Relaxed point defects in Ga3Al2Ni5 (R-3m)

Each is one defect in a periodic cell, named by the atoms that it adds and removes. Nearby atoms may have rearranged, and its site needn't be the most stable one. Unless it was free, the lattice is the bulk crystal's, which may come from another functional.

One interstitial C atom (Al6CGa9Ni15), relaxed in r2SCAN with the lattice free:
31
Lattice="5.9358 3.6699 0.1583 -5.9357 3.6701 0.1584 0.0001 5.2671 8.6214" pbc="T T T"
Ga -1.994 3.633 0.195
Ni -4.067 4.865 0.977
Ni 0.08 4.865 0.977
Ni 3.942 4.911 1.088
Al -1.994 5.938 1.671
Al 0.009 2.552 1.806
Al 1.939 6.222 1.964
Ni 2.015 3.793 2.65
Ni -1.994 3.809 2.676
C -1.994 7.464 2.838
Ni -0.066 7.463 2.808
Ga -4.01 5.022 3.486
Ga 0.023 5.022 3.486
Ga 3.942 5.349 3.84
Ni 0.105 2.721 4.34
Ni -1.994 6.266 4.372
Ni 1.844 6.391 4.498
Ga 3.942 7.597 5.337
Ga -3.924 7.627 5.448
Ga -0.064 7.627 5.448
Ni -0.037 5.149 5.989
Ni 1.986 8.819 6.148
Ni -1.994 8.904 6.408
Al -1.994 6.414 6.973
Al 1.905 6.419 6.977
Al 0.044 10.089 7.135
Ni 3.942 7.601 7.745
Ni -3.945 7.689 7.954
Ni -0.042 7.689 7.954
Ga 1.997 8.881 8.676
Ga 5.887 8.881 8.676
